Relaxed point defects in ZnO2 (Pa-3)

Each is one defect in a periodic cell, named by the atoms that it adds and removes. Nearby atoms may have rearranged, and its site needn't be the most stable one. Unless it was free, the lattice is the bulk crystal's, which may come from another functional.

One interstitial Zn atom (O64Zn33, charge -4), relaxed in r2SCAN:
97
Lattice="9.7453 0 0 0 9.7453 0 0 0 9.7453" pbc="T T T"
Zn 7.324 2.358 0.038
Zn 0.05 4.814 0.004
Zn 7.236 7.171 0.014
Zn 4.763 9.703 0.013
Zn 9.433 9.393 0.114
Zn 2.719 2.882 0.314
O 4.586 6.764 0.325
O 4.502 2.042 0.43
O 7.772 4.375 0.424
O 7.489 9.132 0.441
O 2.973 4.774 0.509
O 9.217 6.681 0.471
O 8.931 1.577 0.641
O 3.383 8.88 0.975
O 1.753 1.774 1.566
O 0.438 4.396 2.03
O 5.344 4.547 2.009
O 6.85 6.871 2.025
O 6.763 2.08 2.118
O 0.366 9.173 2.088
O 1.951 6.814 2.155
Zn 4.641 7.543 2.229
O 5.475 9.411 2.192
Zn 2.444 0.114 2.318
Zn 0.009 2.343 2.321
Zn 7.372 0.094 2.439
Zn 7.295 4.885 2.435
Zn 9.743 7.227 2.499
Zn 4.826 2.51 2.57
Zn 2.506 4.903 2.574
O 4.575 5.513 2.846
O 7.755 7.721 2.845
O 7.734 2.899 2.893
O 9.292 5.251 2.868
O 9.295 0.306 2.965
O 4.527 0.504 2.968
O 3.166 3.217 3.139
O 2.757 7.655 3.077
O 2.023 0.454 4.406
O 0.433 2.849 4.368
O 6.859 5.292 4.444
O 5.268 7.759 4.441
O 6.894 0.449 4.486
O 0.391 7.713 4.487
O 5.434 2.894 4.585
O 1.982 5.337 4.573
Zn 2.503 2.498 4.772
Zn 4.771 4.846 4.797
Zn 9.744 4.876 4.814
Zn 7.245 7.316 4.812
Zn 7.372 2.424 4.883
Zn 0.015 9.734 4.873
Zn 4.869 9.743 4.886
Zn 2.41 7.31 4.984
O 9.354 2.028 5.304
O 7.752 4.45 5.286
O 4.451 6.871 5.316
O 9.237 6.873 5.314
O 2.843 9.347 5.323
O 7.719 9.286 5.319
O 4.529 2.004 5.351
O 2.836 4.533 5.482
O 2.107 2.05 6.798
O 5.324 4.437 6.842
O 0.395 4.561 6.754
O 6.87 6.857 6.847
O 0.288 9.302 6.788
O 6.914 1.998 6.895
O 1.969 6.865 6.919
O 5.285 9.3 6.871
Zn 0.063 2.561 7.249
Zn 2.376 0.016 7.3
Zn 4.936 2.418 7.3
Zn 7.309 4.853 7.253
Zn 4.859 7.245 7.292
Zn 9.718 7.32 7.299
Zn 7.258 9.706 7.308
Zn 2.362 4.805 7.478
O 9.199 0.472 7.611
O 4.429 0.416 7.737
O 3.022 2.845 7.673
O 7.78 2.86 7.747
O 4.468 5.247 7.749
O 9.27 5.34 7.668
O 2.907 7.727 7.682
O 7.715 7.704 7.731
O 0.88 3.319 8.936
O 1.611 9.654 9.04
O 5.36 7.673 9.203
O 6.723 0.304 9.307
O 5.395 2.87 9.311
O 6.946 5.217 9.266
O 2.119 5.599 9.367
O 0.285 7.581 9.354
Zn 0.907 1.548 9.507
Zn 4.984 4.873 9.74
Zn 2.374 7.646 9.719

One interstitial Zn atom (O64Zn33, charge +1, atomic moments summing to 0.9 μB), loosely relaxed in r2SCAN:
97
Lattice="9.7453 0 0 0 9.7453 0 0 0 9.7453" pbc="T T T"
Zn 4.864 0.01 -0.001
Zn 7.243 2.472 0.003
Zn -0.001 4.865 0.007
Zn 4.874 4.88 0.015
Zn 7.184 7.181 0.036
Zn 2.501 7.29 0.011
Zn 2.536 2.562 0.07
O 9.223 2.115 0.365
O 7.736 4.44 0.443
O 9.279 6.83 0.442
O 4.468 6.884 0.442
O 2.914 9.273 0.411
O 4.469 2.02 0.46
O 2.879 4.507 0.462
O 7.597 9.303 0.454
Zn 0.713 0.714 0.71
O 1.825 1.824 1.822
O 6.903 2.019 2.02
O 0.461 4.473 2.016
O 5.334 4.498 2.012
O 2.021 6.905 2.015
O 6.879 6.877 2.025
O 5.326 9.33 2.01
O 0.366 9.225 2.109
Zn 4.874 7.341 2.45
Zn 7.286 0.017 2.501
Zn 2.558 0.069 2.536
Zn 4.887 2.497 2.477
Zn 2.48 4.889 2.493
Zn 7.312 4.87 2.459
Zn 0.003 7.245 2.466
Zn 0.07 2.539 2.555
O 9.269 0.416 2.911
O 4.503 0.466 2.88
O 7.787 2.87 2.866
O 9.316 5.296 2.879
O 4.501 5.368 2.884
O 2.867 7.789 2.866
O 7.746 7.752 2.857
O 3.067 3.07 3.068
O 0.445 7.737 4.435
O 6.88 0.446 4.468
O 2.016 0.463 4.469
O 0.463 2.881 4.5
O 5.364 2.889 4.499
O 2.013 5.336 4.494
O 6.897 5.313 4.461
O 5.32 7.767 4.455
Zn 0.006 0 4.86
Zn 4.877 0.021 4.875
Zn 2.493 2.481 4.886
Zn 7.336 2.456 4.872
Zn 0.018 4.876 4.877
Zn 4.881 4.885 4.879
Zn 2.46 7.312 4.869
Zn 7.303 7.31 4.862
O 4.494 2.017 5.334
O 9.325 2.013 5.324
O 7.765 4.46 5.318
O 4.463 6.9 5.309
O 9.304 6.876 5.26
O 2.88 9.318 5.292
O 7.744 9.308 5.295
O 2.887 4.503 5.362
O 0.444 9.283 6.824
O 2.017 2.022 6.902
O 6.875 2.031 6.877
O 0.442 4.472 6.88
O 5.31 4.464 6.895
O 2.027 6.88 6.874
O 6.914 6.917 6.912
O 5.261 9.307 6.874
Zn 2.468 0.003 7.243
Zn 7.177 0.043 7.183
Zn 0.038 7.189 7.175
Zn 0.012 2.505 7.283
Zn 4.868 2.464 7.311
Zn 2.451 4.875 7.333
Zn 7.307 4.867 7.301
Zn 4.862 7.304 7.307
O 9.299 0.459 7.594
O 4.437 0.448 7.735
O 7.748 2.862 7.746
O 9.304 5.301 7.743
O 2.858 7.748 7.747
O 2.866 2.87 7.786
O 4.456 5.321 7.762
O 7.779 7.784 7.778
Zn 9.102 9.108 9.1
O 2.112 0.369 9.221
O 6.826 0.449 9.28
O 0.414 2.915 9.267
O 5.294 2.882 9.315
O 2.01 5.329 9.325
O 6.873 5.265 9.303
O 0.454 7.601 9.297
O 5.297 7.747 9.304

One interstitial Zn atom (O64Zn33, charge -1, atomic moments summing to 0.9 μB), loosely relaxed in r2SCAN:
97
Lattice="9.7453 0 0 0 9.7453 0 0 0 9.7453" pbc="T T T"
Zn 9.731 4.969 0
Zn 7.331 7.335 0
Zn 2.493 7.318 0.052
Zn 4.862 9.709 0.075
O 9.268 2.119 0.406
O 2.858 4.486 0.393
O 7.759 4.495 0.423
O 4.576 6.737 0.401
O 9.34 6.945 0.436
O 7.774 9.342 0.405
O 4.084 1.797 0.549
Zn 2.332 0.743 0.936
O 3.209 8.868 0.912
O 6.882 2.003 1.975
O 5.324 4.385 1.99
O 0.398 4.479 1.999
O 6.921 6.894 2.002
O 0.518 9.359 1.993
O 1.841 2.113 2.15
O 1.984 6.761 2.102
O 5.45 9.286 2.139
Zn 4.843 2.38 2.303
Zn 7.38 0.018 2.439
Zn 9.645 2.504 2.435
Zn 2.43 4.821 2.434
Zn 7.305 4.88 2.416
Zn 0.016 7.332 2.436
Zn 4.907 7.286 2.364
O 4.465 5.268 2.825
Zn 2.698 9.275 2.843
O 9.363 0.44 2.855
O 2.859 2.883 2.882
O 7.699 2.879 2.859
O 9.294 5.335 2.868
O 7.779 7.74 2.874
O 4.554 0.38 2.977
O 2.928 7.381 3.06
O 6.912 0.438 4.438
O 5.301 2.845 4.383
O 0.405 2.893 4.425
O 1.968 5.276 4.44
O 6.883 5.321 4.419
O 5.285 7.737 4.437
O 0.449 7.751 4.443
O 2.039 0.384 4.469
Zn 2.452 2.46 4.805
Zn 4.871 4.864 4.813
Zn 4.938 0.009 4.945
Zn 9.739 0.02 4.863
Zn 7.303 2.444 4.859
Zn 9.73 4.873 4.871
Zn 7.304 7.311 4.864
Zn 2.42 7.227 5.006
O 4.465 2.005 5.288
O 9.312 2.019 5.286
O 2.87 4.458 5.285
O 7.733 4.454 5.281
O 4.464 6.871 5.33
O 9.323 6.893 5.294
O 7.752 9.3 5.287
O 2.874 9.297 5.393
O 1.999 2.107 6.706
O 6.903 2.019 6.83
O 5.316 4.498 6.793
O 0.371 9.325 6.821
O 0.442 4.488 6.88
O 1.989 6.919 6.937
O 6.892 6.889 6.868
O 5.298 9.307 6.901
Zn 7.253 0.005 7.292
Zn 0.036 2.432 7.309
Zn 4.928 2.454 7.306
Zn 2.441 4.948 7.254
Zn 7.306 4.872 7.3
Zn 4.884 7.307 7.322
Zn 9.724 7.355 7.306
Zn 2.417 0.06 7.368
O 2.907 2.961 7.507
O 9.193 0.45 7.594
O 7.781 2.875 7.672
O 4.442 5.321 7.672
O 9.31 5.356 7.715
O 7.738 7.758 7.729
O 4.454 0.432 7.77
O 2.872 7.778 7.771
O 1.652 0.817 8.959
O 5.437 3.013 9.126
O 6.848 0.431 9.33
O 0.327 3.033 9.292
O 2.015 5.384 9.297
O 6.946 5.368 9.285
O 5.35 7.688 9.304
O 0.459 7.795 9.313
Zn 2.426 2.706 9.383
Zn 9.678 0.076 9.581
Zn 7.247 2.488 9.693
Zn 4.938 4.808 9.69

One interstitial Zn atom (O64Zn33, charge -3, atomic moments summing to 0.9 μB), loosely relaxed in r2SCAN:
97
Lattice="9.7453 0 0 0 9.7453 0 0 0 9.7453" pbc="T T T"
Zn 7.308 2.364 0.036
Zn 4.948 4.92 0.007
Zn 2.435 7.497 0.013
Zn 4.792 9.73 0
Zn 2.702 2.842 0.238
Zn 9.396 9.369 0.182
O 4.502 2.052 0.429
O 7.758 4.386 0.431
O 4.507 6.853 0.417
O 2.964 4.734 0.504
O 9.236 6.706 0.464
O 7.458 9.115 0.458
O 8.882 1.542 0.672
O 3.103 9.161 0.679
O 1.722 1.799 1.55
O 0.437 4.402 2.031
O 5.352 4.534 2.001
O 6.867 6.849 2.032
O 6.738 2.047 2.135
O 2.002 6.845 2.095
O 0.364 9.172 2.109
O 5.35 9.347 2.091
Zn 0 2.327 2.349
Zn 7.31 0.073 2.436
Zn 2.411 0.158 2.358
Zn 7.306 4.854 2.447
Zn 4.814 7.402 2.397
Zn 0.008 7.226 2.492
Zn 4.806 2.502 2.56
Zn 2.492 4.864 2.567
O 4.453 0.449 2.924
O 7.718 2.868 2.899
O 9.297 5.266 2.869
O 4.575 5.449 2.875
O 7.742 7.729 2.851
O 9.27 0.287 2.981
O 2.832 7.729 2.957
O 3.16 3.189 3.155
O 2.015 0.45 4.424
O 0.429 2.845 4.379
O 6.888 0.43 4.467
O 6.873 5.297 4.453
O 2 5.354 4.549
O 0.421 7.719 4.471
O 5.31 7.751 4.461
O 5.443 2.871 4.585
Zn 2.506 2.498 4.789
Zn 4.799 4.809 4.824
Zn 0.009 4.876 4.815
Zn 7.299 7.31 4.848
Zn 4.875 0.006 4.873
Zn 7.377 2.425 4.894
Zn 2.439 7.313 4.911
Zn 0.009 9.734 4.884
O 9.35 2.025 5.316
O 7.761 4.452 5.296
O 4.461 6.867 5.307
O 9.279 6.88 5.312
O 2.859 9.326 5.298
O 7.722 9.289 5.318
O 4.538 1.987 5.358
O 2.847 4.547 5.463
O 0.401 4.576 6.75
O 2.116 2.044 6.809
O 0.334 9.303 6.813
O 6.922 1.995 6.9
O 5.326 4.448 6.868
O 1.995 6.877 6.893
O 6.874 6.867 6.869
O 5.307 9.297 6.865
Zn 0.067 2.572 7.241
Zn 2.437 0.009 7.264
Zn 4.944 2.426 7.306
Zn 7.311 4.859 7.266
Zn 0.005 7.322 7.303
Zn 4.866 7.271 7.305
Zn 7.297 9.716 7.308
Zn 2.366 4.822 7.44
O 4.45 0.422 7.717
O 9.245 0.456 7.665
O 3.022 2.851 7.681
O 9.275 5.355 7.663
O 2.911 7.731 7.692
O 7.729 7.712 7.746
O 7.784 2.863 7.751
O 4.469 5.273 7.762
O 0.838 3.304 8.927
O 1.65 9.735 9.019
O 6.741 0.296 9.296
O 5.39 2.888 9.317
O 6.917 5.229 9.285
O 2.114 5.548 9.35
O 5.315 7.707 9.262
O 0.321 7.612 9.363
Zn 0.828 1.558 9.555
Zn 0.035 4.812 9.743
Zn 7.233 7.17 9.743

One interstitial O atom (O65Zn32, charge -2), loosely relaxed in r2SCAN:
97
Lattice="9.7453 0 0 0 9.7453 0 0 0 9.7453" pbc="T T T"
Zn 4.906 4.649 -0.001
Zn 7.307 7.361 0.034
Zn 4.843 9.657 0.003
O 9.239 2.006 0.424
O 2.801 4.444 0.382
O 4.434 6.802 0.427
O 2.76 9.203 0.421
O 7.784 4.53 0.521
O 9.313 6.887 0.46
O 7.721 9.315 0.45
O 4.544 2.733 0.891
O 1.964 1.997 2.044
O 6.918 1.99 2.049
O 0.416 4.441 2.015
O 1.992 6.855 2.012
O 0.418 9.305 1.999
O 5.295 9.309 2.021
O 5.354 4.552 2.112
O 6.882 6.923 2.053
Zn 2.431 0 2.395
Zn 9.727 2.436 2.431
Zn 2.431 4.831 2.404
Zn 4.868 7.304 2.411
Zn 9.739 7.299 2.439
Zn 7.313 0 2.453
Zn 7.307 4.896 2.473
Zn 4.894 2.389 2.671
O 4.416 0.385 2.898
O 9.318 0.42 2.869
O 7.77 2.857 2.911
O 9.313 5.3 2.887
O 4.396 5.365 2.9
O 2.847 7.736 2.855
O 7.746 7.765 2.922
O 2.77 2.862 2.95
O 2.002 0.417 4.424
O 6.874 0.401 4.432
O 0.428 2.852 4.427
O 1.936 5.305 4.415
O 0.414 7.72 4.44
O 5.293 7.751 4.42
O 5.298 2.861 4.528
O 6.877 5.295 4.459
Zn 4.813 4.937 4.815
Zn 2.426 2.434 4.891
Zn 7.329 2.436 4.891
Zn 9.682 4.838 4.902
Zn 2.414 7.303 4.862
Zn 7.273 7.267 4.935
Zn -0.001 9.712 4.87
Zn 4.875 9.734 4.892
O 9.328 1.951 5.249
O 2.804 4.45 5.27
O 4.399 6.936 5.282
O 9.297 6.862 5.299
O 2.857 9.302 5.287
O 7.736 9.276 5.278
O 4.441 1.992 5.384
O 7.697 4.435 5.359
O 5.166 4.589 6.688
O 7 1.886 6.791
O 1.99 1.953 6.838
O 5.307 9.232 6.831
O 0.419 4.434 6.879
O 6.867 6.819 6.918
O 1.961 6.873 6.855
O 0.429 9.237 6.863
Zn 0.067 2.374 7.257
Zn 2.41 4.874 7.294
Zn 9.688 7.238 7.324
Zn 4.871 7.266 7.311
Zn 2.432 9.692 7.312
Zn 7.309 9.714 7.302
Zn 4.861 2.398 7.455
Zn 7.081 4.619 7.511
O 7.944 2.72 7.572
O 4.44 0.346 7.676
O 9.328 0.361 7.724
O 2.803 2.875 7.68
O 9.251 5.249 7.732
O 4.348 5.355 7.661
O 2.832 7.711 7.722
O 7.713 7.734 7.739
O 5.89 3.367 8.687
O 1.907 0.31 9.293
O 6.848 0.419 9.329
O 0.391 2.843 9.32
O 1.913 5.319 9.296
O 0.404 7.727 9.311
O 5.267 7.709 9.328
O 6.984 5.466 9.436
O 4.109 1.684 9.735
Zn 2.324 2.419 9.74
Zn 7.181 2.482 9.74
Zn 9.701 4.873 9.735
Zn 2.424 7.245 9.731
Zn 9.693 9.735 9.737

One interstitial O atom (O65Zn32, charge -4, atomic moments summing to 1.8 μB), loosely relaxed in r2SCAN:
97
Lattice="9.7453 0 0 0 9.7453 0 0 0 9.7453" pbc="T T T"
Zn 2.358 2.6 0.038
Zn 4.812 4.732 0.024
Zn 9.625 9.74 0.014
O 3.992 1.541 0.133
Zn 7.344 7.41 0.055
O 9.232 2.008 0.437
O 4.431 6.804 0.418
O 2.716 9.116 0.396
O 7.806 4.511 0.467
O 9.323 6.877 0.481
O 7.859 9.177 0.647
O 3.112 4.215 0.702
O 5.051 2.156 0.824
O 0.426 4.439 2.024
O 1.989 6.867 2.028
O 5.279 9.298 2.03
O 1.966 1.977 2.102
O 6.966 2.045 2.12
O 5.396 4.477 2.146
O 6.88 6.884 2.094
O 0.464 9.315 2.069
Zn 2.45 -0.001 2.351
Zn 7.312 0.009 2.41
Zn 0.005 2.431 2.43
Zn 2.451 4.85 2.364
Zn 7.358 4.882 2.431
Zn 4.877 7.302 2.4
Zn 9.721 7.328 2.428
Zn 4.809 2.507 2.638
O 4.404 0.39 2.897
O 9.345 0.432 2.914
O 9.328 5.309 2.891
O 4.482 5.355 2.921
O 2.869 7.739 2.855
O 2.815 2.792 3.007
O 7.841 2.896 2.965
O 7.735 7.712 2.982
O 1.998 0.423 4.429
O 6.881 0.41 4.415
O 1.969 5.281 4.389
O 6.876 5.296 4.441
O 0.404 7.73 4.435
O 5.305 7.752 4.413
O 0.438 2.86 4.453
O 5.286 2.874 4.516
Zn 4.823 4.942 4.834
Zn 2.418 7.313 4.81
Zn 2.415 2.425 4.939
Zn 7.335 2.445 4.877
Zn 9.693 4.861 4.879
Zn 7.294 7.268 4.943
Zn 0.002 9.721 4.878
Zn 4.864 9.739 4.861
O 9.335 1.97 5.284
O 7.699 4.444 5.338
O 2.807 4.453 5.302
O 4.407 6.931 5.262
O 9.316 6.871 5.319
O 2.856 9.317 5.292
O 7.724 9.302 5.3
O 4.444 2.001 5.379
O 5.203 4.583 6.701
O 1.971 6.95 6.74
O 6.928 1.97 6.759
O 0.33 4.413 6.824
O 5.261 9.26 6.782
O 1.968 1.965 6.87
O 6.845 6.844 6.897
O 0.409 9.257 6.858
Zn 7.287 0 7.324
Zn 0.015 2.402 7.306
Zn 2.37 4.896 7.342
Zn 4.847 7.306 7.287
Zn 2.38 9.711 7.35
Zn 4.864 2.385 7.431
Zn 0.002 7.197 7.387
Zn 7.091 4.693 7.513
O 4.385 0.37 7.626
O 7.854 2.771 7.593
O 9.135 5.239 7.633
O 4.354 5.378 7.616
O 2.838 7.745 7.646
O 9.308 0.399 7.701
O 2.817 2.866 7.701
O 7.718 7.735 7.715
O 5.746 3.409 8.755
O 1.689 5.505 9.014
O 6.663 0.559 9.081
O 1.884 0.302 9.32
O 0.394 2.833 9.327
O 5.285 7.679 9.306
O 0.324 7.784 9.322
O 6.988 5.483 9.435
Zn 7.112 2.386 9.725
Zn 0.017 4.886 9.69
Zn 2.366 7.151 9.683
Zn 4.917 9.603 9.685

One interstitial O atom (O65Zn32, charge -1, atomic moments summing to 0.9 μB), loosely relaxed in r2SCAN:
97
Lattice="9.7453 0 0 0 9.7453 0 0 0 9.7453" pbc="T T T"
Zn 7.239 2.454 0.004
Zn 4.878 4.779 0
Zn 7.307 7.315 0.007
O 3.92 1.527 0.237
O 9.236 1.993 0.426
O 2.822 4.417 0.408
O 4.428 6.807 0.434
O 2.714 9.163 0.408
O 7.706 9.299 0.436
O 7.758 4.49 0.464
O 9.294 6.86 0.451
O 4.635 2.568 0.802
O 0.42 4.439 2.008
O 1.991 6.847 2.021
O 6.871 6.905 2.022
O 0.409 9.308 2.005
O 5.297 9.308 2.025
O 1.941 2.009 2.055
O 6.918 2.009 2.064
O 5.343 4.511 2.087
Zn 2.436 0.013 2.368
Zn 7.304 0.002 2.442
Zn 9.724 2.432 2.441
Zn 2.432 4.846 2.433
Zn 7.31 4.892 2.44
Zn 4.861 7.305 2.433
Zn 9.741 7.305 2.436
Zn 4.923 2.425 2.671
O 4.424 0.404 2.89
O 9.302 0.419 2.873
O 2.822 2.855 2.905
O 7.779 2.875 2.917
O 4.42 5.338 2.904
O 9.313 5.303 2.872
O 2.85 7.736 2.854
O 7.738 7.755 2.881
O 2.007 0.421 4.42
O 6.87 0.423 4.436
O 0.432 2.866 4.441
O 1.987 5.299 4.435
O 6.89 5.309 4.443
O 0.425 7.73 4.438
O 5.301 7.744 4.431
O 5.308 2.878 4.537
Zn 2.423 2.43 4.877
Zn 7.337 2.437 4.891
Zn 4.86 4.931 4.87
Zn 9.735 4.868 4.878
Zn 2.429 7.31 4.859
Zn 7.302 7.303 4.883
Zn 0.002 9.729 4.867
Zn 4.867 9.73 4.879
O 9.326 1.977 5.271
O 2.852 4.439 5.288
O 7.735 4.453 5.322
O 4.421 6.914 5.294
O 9.309 6.873 5.297
O 2.856 9.309 5.293
O 7.733 9.304 5.288
O 4.436 2 5.364
O 6.932 1.964 6.827
O 5.265 4.53 6.785
O 5.306 9.266 6.84
O 1.978 1.972 6.853
O 0.433 4.434 6.872
O 1.983 6.862 6.854
O 6.877 6.858 6.882
O 0.41 9.275 6.863
Zn 0.002 2.4 7.259
Zn 2.437 4.869 7.295
Zn 4.872 7.289 7.304
Zn 9.717 7.277 7.309
Zn 2.427 9.702 7.312
Zn 7.298 9.744 7.301
Zn 4.856 2.411 7.37
Zn 7.232 4.79 7.378
O 7.837 2.825 7.633
O 4.442 0.372 7.705
O 9.302 0.397 7.722
O 2.814 2.861 7.709
O 4.406 5.335 7.689
O 9.296 5.276 7.728
O 2.848 7.704 7.724
O 7.721 7.746 7.729
O 5.677 3.202 8.905
O 1.877 0.279 9.273
O 6.837 0.413 9.324
O 0.346 2.848 9.302
O 1.95 5.285 9.306
O 6.953 5.392 9.346
O 0.382 7.704 9.304
O 5.275 7.685 9.322
Zn 2.242 2.43 9.709
Zn 9.709 4.871 9.741
Zn 2.39 7.239 9.733
Zn 4.854 9.609 9.729
Zn 9.682 9.707 9.741

One interstitial O atom (O65Zn32, charge -3, atomic moments summing to 2.7 μB), loosely relaxed in r2SCAN:
97
Lattice="9.7453 0 0 0 9.7453 0 0 0 9.7453" pbc="T T T"
Zn 2.311 2.534 0.011
Zn 4.825 4.806 0.019
Zn 7.342 7.374 0.044
Zn 9.622 9.712 0.004
O 3.922 1.478 0.226
O 9.236 2.006 0.437
O 4.429 6.818 0.43
O 2.686 9.109 0.398
O 7.78 4.488 0.452
O 9.33 6.836 0.456
O 3.043 4.242 0.627
O 7.865 9.148 0.623
O 4.94 2.244 0.776
O 0.426 4.431 2.023
O 1.997 6.855 2.029
O 5.287 9.307 2.029
O 1.956 1.993 2.097
O 6.937 2.047 2.104
O 5.363 4.484 2.117
O 6.877 6.872 2.079
O 0.462 9.311 2.064
Zn 2.455 0.006 2.349
Zn 7.316 0 2.389
Zn 9.741 2.427 2.44
Zn 2.446 4.85 2.382
Zn 7.34 4.879 2.436
Zn 4.879 7.308 2.418
Zn 9.733 7.319 2.416
Zn 4.865 2.484 2.653
O 4.417 0.408 2.894
O 9.335 0.427 2.906
O 4.46 5.346 2.923
O 9.324 5.304 2.882
O 2.87 7.735 2.855
O 2.833 2.821 2.967
O 7.817 2.894 2.951
O 7.742 7.704 2.956
O 2.004 0.429 4.426
O 6.879 0.421 4.411
O 1.988 5.287 4.406
O 6.883 5.308 4.446
O 0.415 7.734 4.43
O 5.301 7.751 4.424
O 0.441 2.868 4.456
O 5.298 2.887 4.528
Zn 2.423 7.314 4.824
Zn 2.424 2.431 4.923
Zn 7.344 2.444 4.879
Zn 4.849 4.937 4.869
Zn 9.72 4.871 4.874
Zn 7.299 7.304 4.917
Zn 0 9.731 4.871
Zn 4.864 9.74 4.864
O 9.336 1.984 5.291
O 2.835 4.45 5.302
O 7.723 4.46 5.332
O 4.414 6.921 5.277
O 9.314 6.874 5.301
O 2.853 9.314 5.293
O 7.722 9.321 5.306
O 4.445 2.006 5.371
O 6.916 2.009 6.778
O 0.374 4.427 6.838
O 5.249 4.548 6.766
O 1.97 6.906 6.78
O 5.256 9.265 6.796
O 1.964 1.975 6.868
O 6.853 6.857 6.879
O 0.398 9.276 6.851
Zn 7.265 0.006 7.337
Zn 9.74 2.414 7.301
Zn 2.387 4.88 7.328
Zn 9.719 7.248 7.323
Zn 4.847 7.305 7.292
Zn 2.378 9.712 7.337
Zn 4.864 2.383 7.396
Zn 7.179 4.79 7.425
O 4.376 0.37 7.643
O 7.819 2.839 7.613
O 9.292 0.409 7.699
O 2.819 2.858 7.71
O 9.218 5.268 7.673
O 4.38 5.362 7.651
O 2.833 7.726 7.669
O 7.714 7.74 7.715
O 5.635 3.302 8.879
O 6.668 0.59 9.104
O 1.804 5.404 9.121
O 1.853 0.277 9.306
O 0.376 2.841 9.319
O 0.35 7.723 9.291
O 5.286 7.677 9.309
O 6.969 5.436 9.383
Zn 7.174 2.401 9.723
Zn 0.01 4.874 9.713
Zn 2.365 7.17 9.692
Zn 4.936 9.605 9.681

One interstitial O atom (O65Zn32, charge -5, atomic moments summing to 0.9 μB), loosely relaxed in r2SCAN:
97
Lattice="9.7453 0 0 0 9.7453 0 0 0 9.7453" pbc="T T T"
Zn 9.61 0.017 0.029
Zn 4.839 4.691 0.038
Zn 2.386 2.634 0.053
Zn 7.343 7.439 0.053
O 9.234 2.016 0.439
O 4.429 6.803 0.411
O 2.724 9.12 0.4
O 7.828 4.548 0.481
O 9.32 6.903 0.496
O 3.146 4.22 0.738
O 7.85 9.192 0.67
O 5.109 2.059 0.881
O 0.426 4.447 2.022
O 1.977 6.874 2.024
O 5.266 9.286 2.04
O 1.962 1.969 2.095
O 7.003 2.039 2.131
O 6.885 6.892 2.1
O 0.463 9.32 2.084
O 5.406 4.48 2.163
Zn 7.304 0.025 2.428
Zn 0.002 2.434 2.427
Zn 2.448 4.862 2.357
Zn 7.363 4.883 2.43
Zn 4.883 7.304 2.388
Zn 9.705 7.339 2.43
Zn 2.443 9.739 2.353
Zn 4.736 2.528 2.619
O 4.381 0.353 2.919
O 9.353 0.434 2.939
O 9.331 5.315 2.894
O 4.488 5.37 2.922
O 2.866 7.737 2.852
O 2.78 2.795 3.018
O 7.857 2.907 2.979
O 7.733 7.721 2.994
O 1.99 0.421 4.435
O 6.885 0.401 4.423
O 1.954 5.287 4.377
O 6.881 5.294 4.431
O 0.403 7.721 4.436
O 5.316 7.75 4.405
O 0.439 2.848 4.453
O 5.274 2.857 4.497
Zn 4.819 4.939 4.814
Zn 2.427 7.321 4.803
Zn 2.417 2.42 4.944
Zn 7.32 2.447 4.879
Zn 9.682 4.849 4.876
Zn 7.3 7.25 4.947
Zn 0.002 9.704 4.91
Zn 4.863 9.742 4.863
O 9.331 1.958 5.277
O 7.692 4.435 5.331
O 2.79 4.454 5.288
O 4.41 6.939 5.253
O 9.325 6.861 5.33
O 2.852 9.32 5.297
O 7.729 9.286 5.299
O 4.44 2 5.387
O 6.938 1.931 6.75
O 5.17 4.6 6.653
O 1.991 6.977 6.713
O 0.299 4.394 6.81
O 5.274 9.238 6.762
O 1.965 1.959 6.864
O 6.854 6.833 6.901
O 0.429 9.235 6.876
Zn 0.024 2.386 7.306
Zn 2.366 4.906 7.337
Zn 4.862 7.295 7.295
Zn 7.304 9.716 7.318
Zn 0.059 7.128 7.447
Zn 2.397 9.714 7.37
Zn 4.867 2.386 7.503
Zn 7.038 4.648 7.536
O 4.402 0.357 7.598
O 7.876 2.719 7.581
O 9.076 5.206 7.604
O 4.334 5.387 7.59
O 2.854 7.754 7.637
O 9.322 0.384 7.706
O 2.801 2.883 7.682
O 7.743 7.717 7.712
O 5.818 3.475 8.71
O 1.588 5.591 8.913
O 6.669 0.532 9.064
O 1.886 0.308 9.332
O 0.407 2.835 9.33
O 5.276 7.7 9.311
O 0.312 7.829 9.349
O 6.999 5.525 9.467
O 4.045 1.626 9.728
Zn 7.043 2.382 9.739
Zn 0.015 4.892 9.681
Zn 2.369 7.123 9.68
Zn 4.892 9.637 9.701
